Relaxed structures: amorphous Zn68Ge24In8 oxide

A learned potential made each cell by melting and quenching, and DFT then relaxed it at 0 K.

A cell of the glass, with its volume free (Ge10In4O56Zn30), relaxed in r2SCAN+rVV10:
100
Lattice="10.7291 0 0 0 10.7291 0 0 0 10.7291" pbc="T T T"
In 0.607 0.167 0.168
O 6.671 6.003 0.265
O 0.217 2.346 0.388
Ge 7.687 7.479 0.386
O 3.43 1.897 0.561
O 1.276 8.994 0.639
O 3.856 9.701 0.554
Zn 9.036 1.682 0.766
O 2.861 4.531 0.9
Ge 2.888 8.262 0.95
Zn 10.035 4.919 1.137
O 9.25 6.809 1.137
Zn 5.22 1.677 1.247
Zn 7.055 4.346 1.253
Zn 10.725 7.876 1.595
Zn 5.615 9.406 1.555
In 1.84 2.616 1.832
O 1.812 7.066 2.016
O 7.399 8.385 1.952
O 1.161 0.675 2.207
O 4.338 7.907 2.233
O 8.721 4.155 2.322
Ge 2.262 5.407 2.308
O 6.097 3.047 2.408
O 8.707 1.023 2.554
O 0.835 4.429 2.554
Zn 8.614 9.831 2.575
O 5.561 0.31 2.666
O 10.443 9.158 3.036
Zn 6.991 1.554 3.382
O 6.262 6.014 3.395
O 3.553 5.387 3.485
Ge 4.683 6.758 3.517
Ge 1 10.253 3.532
Zn 7.797 7.294 3.584
O 3.089 2.315 3.702
Zn 3.945 0.465 3.751
O 2.631 9.698 3.846
Zn 5.896 4.085 4.029
Ge 8.986 4.463 4.02
O 9.281 6.191 4.207
Zn 9.546 1.52 4.3
O 8.001 9.101 4.385
O 10.153 3.317 4.664
O 0.288 0.387 4.905
O 7.59 4.074 5.037
O 7.772 1.09 5.193
O 4.596 7.283 5.205
Zn 6.68 10.144 5.23
Ge 3.129 3.118 5.294
O 4.827 10.382 5.4
O 4.708 3.899 5.546
Zn 3.47 8.847 5.457
Zn 9.542 9.464 5.592
O 0.365 8.135 5.701
O 1.962 4.341 5.798
Zn 9.652 6.801 6.008
O 2.859 1.784 6.44
Zn 0.155 3.898 6.395
Zn 5.105 5.669 6.431
O 8.624 8.192 6.89
O 2.298 9.738 6.892
Zn 4.075 0.376 6.986
Zn 7.975 4.317 6.982
In 1.028 0.863 7.145
Zn 8.411 1.219 7.106
O 9.741 5.285 7.22
Ge 1.236 8.316 7.21
O 9.892 10.633 7.197
O 2.47 7.097 7.322
Zn 2.593 5.137 7.457
O 6.779 5.737 7.477
O 10.531 2.505 7.653
Zn 7.023 7.642 7.66
O 7.403 2.659 7.921
O 5.421 8.63 8.102
O 4.324 5.628 8.231
O 7.413 10.463 8.153
Zn 3.955 7.539 8.632
O 0.23 8.146 8.643
O 4.68 0.399 8.736
In 9.198 9.424 8.773
Zn 9.887 6.37 8.911
O 2.184 3.984 8.953
O 1.626 0.59 9.16
Ge 6.045 10.055 9.173
Zn 5.938 5.424 9.278
Zn 0.37 3.217 9.367
O 8.359 7.538 9.443
Ge 6.882 2.47 9.589
O 5.548 3.586 9.929
Zn 3.642 3.387 10.011
Zn 3.284 0.342 10.056
O 0.052 5.154 10.115
Zn 1.948 5.615 10.127
O 3.107 7.137 10.321
O 6.446 0.971 10.447
O 6.458 8.969 10.532
O 8.124 3.161 10.636
O 9.344 10.495 10.633

A cell of the glass, with its volume free (Ge11In4O58Zn30), relaxed in r2SCAN+rVV10:
103
Lattice="11.1148 0 0 0 11.1148 0 0 0 11.1148" pbc="T T T"
O 9.95 2.699 0.043
O 2.968 4.466 0.112
O 6.84 2.396 0.16
O 1.708 1.349 0.614
O 0.701 9.162 0.642
Ge 4.27 5.555 0.73
O 9.662 11.015 0.949
Zn 3.07 11.088 0.883
O 4.488 1.392 1.101
O 10.457 6.303 1.338
Zn 2.45 8.556 1.269
O 3.566 7.003 1.384
Zn 7.049 4.817 1.45
Ge 9.071 7.399 1.503
In 10.102 4.227 1.583
Ge 10.748 9.925 1.807
O 5.227 4.716 1.96
O 7.667 6.673 2.178
O 3.464 10.005 2.438
Zn 1.168 1.523 2.583
O 0.503 3.332 2.603
O 9.797 8.629 2.616
O 8.33 3.932 2.721
Zn 4.551 1.6 3.013
O 0.464 10.855 3.053
Zn 0.145 6.967 3.18
O 1.623 8.061 3.316
Zn 3.347 7.143 3.386
O 3.317 5.237 3.574
O 2.76 2.041 3.673
O 5.64 2.951 3.773
Zn 1.862 3.911 3.824
Ge 4.909 4.56 3.939
Zn 8.174 5.733 3.917
O 10.093 5.751 3.938
Zn 7.568 2.949 4.049
Ge 4.237 9.963 4.003
O 5.377 0.18 4.186
O 4.714 8.284 4.225
O 6.226 5.708 4.373
Zn 1.237 9.651 4.459
O 2.979 10.276 5.237
Zn 2.91 1.221 5.45
O 1.507 4.795 5.502
Zn 5.788 7.289 5.483
Zn 10.736 5.248 5.62
O 4.509 4.389 5.766
Zn 5.985 1.179 5.866
O 7.321 2.721 5.891
O 8.223 5.37 6.075
O 0.134 9.67 6.131
O 1.277 1.68 6.291
Zn 6.453 4.535 6.348
Zn 3 5.775 6.294
O 7.378 8.007 6.391
O 10.255 7.077 6.532
O 1.957 7.574 6.495
O 4.315 1.664 6.777
Zn 8.962 2.879 6.89
Zn 1.275 3.427 6.926
O 4.493 7.015 6.942
Ge 8.538 6.842 6.975
O 6.936 0.057 7.085
O 9.622 1.03 7.051
O 10.512 3.989 7.098
Ge 0.429 8.197 7.055
Zn 3.29 8.924 7.09
In 0.458 0.241 7.451
Zn 4.291 3.423 7.569
Zn 6.608 9.221 7.757
Ge 8.398 0.241 7.989
O 4.771 9.78 8.011
O 2.622 4.278 8.067
O 2.25 10.419 8.058
Zn 3.893 0.381 8.206
O 5.747 4.955 8.187
O 8.48 9.694 8.619
O 8.316 3.542 8.747
O 8.668 6.429 8.688
Ge 4.928 6.54 8.691
Zn 9.925 4.713 8.772
O 0.369 8.271 8.804
O 6.075 7.807 9.181
O 3.339 6.961 9.362
O 11.079 11.095 9.452
O 8.289 1.04 9.617
Zn 7.199 5.351 9.598
In 1.976 5.487 9.616
O 4.428 1.684 9.664
Zn 1.408 9.747 9.794
O 0.006 5.575 9.922
Zn 10.17 7.33 9.855
Zn 4.803 9.162 9.926
Ge 8.345 2.797 10.371
O 5.438 5.726 10.557
In 8.342 10.207 10.657
O 3.168 9.621 10.777
O 6.209 10.603 10.781
Zn 11.021 1.132 10.913
Ge 5.652 1.168 10.868
Zn 3.119 2.56 11.105
O 8.247 4.585 11.085
O 8.889 8.196 11.06

A cell of the glass, with its volume free (Ge11In2O55Zn30), relaxed in r2SCAN+rVV10:
98
Lattice="10.8712 0 0 0 10.8712 0 0 0 10.8712" pbc="T T T"
O 5.761 6.848 0.14
O 6.618 1.216 0.262
Zn 3.851 6.45 0.358
O 8.533 6.424 0.547
O 4.928 9.887 0.491
Zn 6.847 10.232 0.581
Ge 7.855 2.402 0.679
Zn 9.299 8.613 0.717
O 2.807 7.992 0.937
O 1.815 3.994 0.972
Zn 3.841 3.621 1.118
Ge 10.028 5.678 1.077
O 9.378 1.887 1.236
O 3.771 1.74 1.42
O 0.489 6.659 1.545
O 6.993 3.695 1.576
Zn 6.973 7.338 1.655
O 7.725 9.042 1.707
Zn 10.185 0.371 2.025
O 3.927 5.367 1.997
O 0.991 1.352 2.055
Zn 1.239 8.528 2.086
O 10.423 9.36 2.165
O 9.722 4.48 2.296
Zn 0.349 3.151 2.439
Ge 2.606 0.889 2.47
Zn 1.983 5.832 2.545
O 2.768 10.037 2.474
O 6.911 6.106 3.116
Zn 7.917 4.416 3.168
Zn 3.742 8.668 3.316
O 1.665 4.261 3.54
Zn 5.043 5.792 3.515
O 2.185 7.51 3.604
O 9.007 0.358 3.697
O 3.051 1.511 4.044
Zn 3.252 3.397 4.003
Zn 9.556 9.311 3.959
O 10.495 2.729 4.373
O 5.01 7.776 4.415
O 7.645 2.944 4.462
Ge 9.02 1.839 4.582
Zn 6.925 7.447 4.617
O 4.724 4.336 4.761
O 8.56 8.152 5.035
Zn 0.542 4.256 5.135
O 0.364 9.46 5.073
O 0.004 6.013 5.48
In 1.233 7.654 5.464
Zn 6.053 3.116 5.655
Zn 2.762 1.516 5.931
O 7.351 5.696 5.928
Zn 9.164 6.633 6.043
O 4.76 1.654 6.162
O 2.153 3.516 6.219
Zn 3.442 5.014 6.167
O 9.208 1.238 6.297
Zn 4.463 8.194 6.31
Zn 10.703 10.704 6.36
O 2.946 6.865 6.513
O 3.878 9.989 6.978
O 1.354 0.845 7.13
O 6.72 10.484 7.05
Ge 5.122 0.358 7.277
O 7.07 2.887 7.395
Ge 6.398 5.818 7.381
O 4.939 4.781 7.479
O 5.86 7.5 7.471
Zn 0.923 2.728 7.602
Ge 8.671 2.256 7.688
O 9.483 9.572 7.652
O 1.18 8.541 7.843
O 9.962 3.437 7.852
O 9.787 6.768 7.957
Zn 2.23 10.309 8.211
Ge 7.96 10.255 8.292
Zn 2.567 7.212 8.407
Ge 10.413 8.281 8.547
Zn 9.252 5.066 8.799
O 7.36 5.634 8.831
O 8.515 0.957 8.89
O 4.967 1.116 8.863
Zn 3.78 4.146 8.871
O 1.996 3.323 9.085
Zn 6.233 2.561 9.205
O 3.937 8.215 9.34
Zn 5.922 8.005 9.384
O 7.36 9.307 9.623
O 2.604 5.77 9.745
O 7.944 3.353 10.013
O 2.587 10.592 10.081
O 10.54 8.589 10.214
O 4.99 3.8 10.325
Ge 1.417 4.497 10.259
O 10.574 4.967 10.312
Zn 4.475 0.871 10.737
Ge 3.443 9.214 10.734
In 6.767 5.032 10.791

A cell of the glass, with its volume free (Ge10In4O55Zn29), relaxed in r2SCAN+rVV10:
98
Lattice="10.5927 0 0 0 10.5927 0 0 0 10.5927" pbc="T T T"
Zn 8.29 2.248 0.012
Zn 9.3 7.987 0.028
O 3.518 0.871 0.098
O 10.383 6.501 0.067
O 0.703 1.552 0.163
O 6.816 9.81 0.186
Zn 5.323 0.364 0.45
Ge 10.419 0.085 0.554
O 1.377 4.161 0.716
O 3.305 6.988 0.728
O 4.922 4.073 1.145
O 9.016 0.885 1.342
In 10.036 5.056 1.483
Zn 2.396 5.539 1.547
O 6.02 6.97 1.481
Zn 2.662 10.484 1.481
O 0.916 9.708 1.615
Zn 1.061 2.543 1.766
O 8.63 8.507 1.8
O 4.45 9.903 2.006
Zn 4.328 7.988 2.055
Zn 7.667 10.261 2.053
Zn 3.926 3.028 2.344
Ge 7.534 7.297 2.414
O 2.626 1.668 2.641
Zn 5.367 5.304 2.621
O 8.334 5.757 2.58
O 0.86 6.236 2.698
Zn 1.15 8.135 2.831
O 10.558 3.469 3.046
O 3.421 4.92 3.151
O 6.491 0.617 3.305
O 3.098 8.154 3.579
O 6.791 8.274 3.666
O 5.14 3.058 3.908
O 7.97 3.085 3.95
Zn 4.835 10.138 3.891
O 0.748 0.739 4.247
Ge 6.566 2.112 4.212
In 1.097 4.83 4.255
Ge 2.344 1.513 4.413
Zn 9.703 2.245 4.359
O 6.246 5.807 4.365
Zn 8.064 4.969 4.45
O 0.286 8.493 4.622
O 8.841 0.051 4.831
Zn 3.863 4.333 4.987
O 3.72 0.717 5.099
O 2.121 3.086 5.076
O 9.844 5.375 5.19
Ge 6.348 7.453 5.231
Ge 10.451 10.097 5.161
In 3.113 7.386 5.464
O 5.592 9.241 5.514
Zn 9.914 7.199 5.712
O 2.273 5.601 5.794
Zn 7.321 10.287 5.93
O 6.571 1.634 5.978
O 7.945 7.499 6.006
O 9.77 2.476 6.272
O 5.08 6.968 6.47
Zn 4.638 1.924 6.567
O 4.365 3.809 6.734
O 0.337 10.307 6.848
Zn 9.907 4.355 6.872
O 2.742 8.824 6.874
Zn 7.927 2.579 7.193
O 8.019 4.508 7.376
In 4.821 9.319 7.498
Zn 5.263 5.31 7.641
O 10.395 7.866 7.568
Zn 10.54 1.441 7.754
Zn 2.599 4.147 7.763
Zn 8.249 8.006 7.84
O 7.047 9.612 7.759
Ge 1.28 9.078 7.924
O 4.255 0.674 7.972
O 0.679 4.674 8.173
O 1.661 2.273 8.256
O 3.534 5.74 8.616
O 8.732 1.553 8.7
Zn 0.402 6.393 8.882
O 1.791 10.357 9.031
Ge 2.915 1.245 9.066
O 1.756 7.795 9.167
O 3.796 2.982 9.277
O 6.102 4.704 9.292
Zn 8.037 5.084 9.255
O 4.677 8.282 9.311
Zn 7.889 10.502 9.282
O 7.853 7.095 9.466
Ge 3.338 7.15 9.576
Zn 0.527 3.414 9.701
O 9.733 9.702 9.844
Ge 5.26 3.424 10.131
Zn 6.325 7.95 10.301
O 9.164 3.938 10.449
O 6.33 2.041 10.488

A cell of the glass, with its volume free (Ge10In4O56Zn30), relaxed in r2SCAN+rVV10:
100
Lattice="10.8855 0 0 0 10.8855 0 0 0 10.8855" pbc="T T T"
In 5.311 3.726 0.026
O 5.511 10.2 0.491
Zn 2.543 1.544 0.559
O 2.642 6.362 0.572
Ge 0.891 6.025 0.793
O 9.03 5.569 0.864
O 0.103 7.594 0.888
O 2.699 9.927 0.854
O 7.907 8.282 0.954
O 4.46 1.997 1.138
Zn 10.882 1.816 1.261
Zn 7.698 2.221 1.343
O 9.39 2.997 1.267
Zn 0.782 9.421 1.286
Zn 7.281 5.689 1.467
Ge 4.229 9.767 1.631
O 10.232 0.026 1.87
O 6.391 3.855 1.914
Zn 8.819 9.695 1.915
O 0.752 4.932 2.142
O 4.698 8.21 2.235
O 1.677 1.937 2.284
Zn 3.542 6.693 2.257
Zn 9.694 4.549 2.45
O 6.868 1.009 2.58
Zn 6.581 8.035 2.615
Ge 5.163 1.493 2.714
Zn 2.051 3.679 2.921
O 3.866 4.928 3.071
O 6.422 6.171 3.142
O 4.272 10.86 3.101
O 1.12 9.425 3.225
Ge 5.563 4.431 3.43
O 7.816 9.109 3.544
Zn 0.216 0.263 3.66
O 2.299 6.888 3.746
O 4.836 2.725 3.882
O 9.217 5.266 4.089
Zn 7.602 0.091 4.218
Ge 1.461 8.239 4.426
O 9.498 10.576 4.749
O 1.476 4.338 4.81
O 1.451 0.947 4.922
Zn 3.042 5.496 4.918
Zn 7.63 5.961 4.9
Zn 9.219 8.589 4.889
Zn 3.09 0.012 4.954
O 6.381 4.48 4.986
Zn 10.793 5.559 5.074
O 0.016 7.577 5.205
O 6.355 0.995 5.385
O 2.579 9.044 5.53
In 1.209 2.647 5.939
Zn 5.959 2.882 5.968
O 9.993 2.371 6.172
O 8.235 7.39 6.168
O 4.054 6.179 6.336
Zn 9.414 0.481 6.443
O 5.613 9.183 6.493
O 3.977 0.451 6.589
O 4.19 3.403 6.734
Ge 5.744 0.069 6.775
O 10.008 5.029 6.937
In 3.859 8.171 6.889
O 7.514 2.982 7.279
Ge 9.189 3.511 7.259
Zn 7.325 8.655 7.317
O 7.729 10.605 7.271
Ge 4.138 4.855 7.743
Zn 9.337 6.685 7.69
O 1.685 2.623 7.895
O 10.461 0.128 8.03
Zn 3.583 1.86 7.994
O 5.79 5.42 8.082
O 5.737 0.896 8.379
O 2.601 5.527 8.369
In 7.746 1.415 8.822
O 3.152 8.5 8.781
O 9.51 2.855 8.938
Zn 0.388 1.617 8.953
O 6.542 8.021 9.037
O 9.617 8.207 8.957
O 8.353 5.808 9.184
Ge 6.668 6.274 9.303
Ge 9.98 9.891 9.306
O 3.976 3.672 9.386
Zn 1.834 3.965 9.43
O 3.249 0.86 9.699
Zn 2.817 6.906 9.662
Zn 2.464 10.014 9.681
O 8.492 10.605 10.04
O 0.428 5.233 10.166
Zn 5.119 0.855 10.261
O 0.548 10.049 10.27
Zn 9.603 4.194 10.424
O 6.755 2.217 10.505
O 1.002 2.436 10.546
Zn 6.982 9.285 10.461
Zn 9.285 7.244 10.756
O 5.958 5.779 10.85

A cell of the glass, with its volume free (Ge11In4O58Zn30), relaxed in r2SCAN+rVV10:
103
Lattice="10.7907 0 0 0 10.7907 0 0 0 10.7907" pbc="T T T"
Zn 0.975 4.597 0.1
O 2.298 5.956 0.15
Zn 8.468 0.639 0.196
Zn 3.804 10.276 0.196
Zn 5.135 1.924 0.352
O 5.007 3.753 0.372
O 9.863 1.929 0.468
O 9.083 7.257 0.73
Ge 8.273 8.813 0.825
O 1.857 10.603 0.779
O 6.485 8.456 0.852
Zn 0.928 1.451 0.962
O 5.046 6.443 1.117
O 3.152 8.481 1.158
O 7.961 4.759 1.254
Zn 6.041 4.726 1.619
O 4.74 0.609 1.703
O 8.162 10.274 1.811
O 0.273 4.161 1.912
In 9.064 3.205 2.022
Zn 2.735 6.575 2.045
Ge 1.899 9.447 2.154
Zn 8.673 6.386 2.44
Ge 5.538 7.645 2.414
Zn 6.429 0.039 2.502
O 1.885 2.007 2.782
O 7.371 1.978 2.756
O 1.275 7.802 2.761
O 2.842 4.765 2.914
O 0.287 10.038 2.899
Ge 1.493 3.701 3.095
Zn 3.612 1.068 3.27
O 6.935 6.953 3.285
O 9.166 8.112 3.378
O 5.621 9.174 3.416
O 9.877 1.919 3.475
O 5.793 4.595 3.545
O 4.108 7.121 3.541
O 2.862 10.073 3.552
O 8.932 4.933 3.797
Zn 6.043 2.799 3.947
Ge 10.785 8.449 3.9
Zn 0.609 0.752 4.066
Zn 4.127 5.285 4.303
Zn 7.55 8.729 4.306
Ge 8.403 1.455 4.362
O 7.322 0.012 4.526
Zn 7.097 5.478 4.694
O 4.628 1.813 4.826
O 0.822 3.96 4.752
Ge 10.238 5.125 4.947
O 0.154 6.706 4.901
In 3.885 8.8 4.853
O 7.533 2.725 5.312
O 0.347 9.198 5.462
Zn 5.809 0.495 5.722
O 1.444 1.187 5.688
O 9.429 1.014 5.876
O 4.21 4.83 6.115
O 7.88 8.599 6.206
Zn 4.309 2.913 6.451
O 9.613 4.681 6.506
O 6.96 6.066 6.499
O 2.899 7.881 6.499
O 4.522 10.015 6.455
Zn 8.946 2.859 6.706
Zn 1.376 3.663 6.76
In 0.771 7.627 6.766
Zn 8.52 10.295 6.809
Ge 0.408 0.79 7.032
Zn 3.278 6.059 7.292
O 1.348 5.582 7.364
O 6.786 0.488 7.52
Ge 7.77 7.326 7.518
O 0.101 2.447 7.709
O 2.899 2.995 7.781
Zn 2.899 9.478 7.844
O 5.687 3.054 7.913
Zn 5.993 4.971 7.862
O 9.564 7.314 7.943
O 10.139 10.443 7.872
Zn 5.565 9.79 8.111
O 1.852 0.373 8.23
Zn 10.332 5.478 8.159
O 8.353 2.756 8.533
Ge 6.832 1.921 8.602
O 6.809 8.441 8.56
O 1.315 8.344 8.772
O 4.465 5.962 8.854
Ge 2.595 1.801 9.027
O 7.282 6.042 9.05
Zn 10.342 8.992 9.156
O 4.176 8.982 9.423
Zn 10.088 2.715 9.484
O 4.029 1.065 9.701
O 10.163 4.68 9.853
In 5.671 7.353 9.955
O 6.784 1.285 10.241
Zn 2.49 7.777 10.174
O 8.937 9.654 10.212
O 1.621 2.646 10.275
Zn 3.841 4.938 10.401
Zn 8.544 5.627 10.407
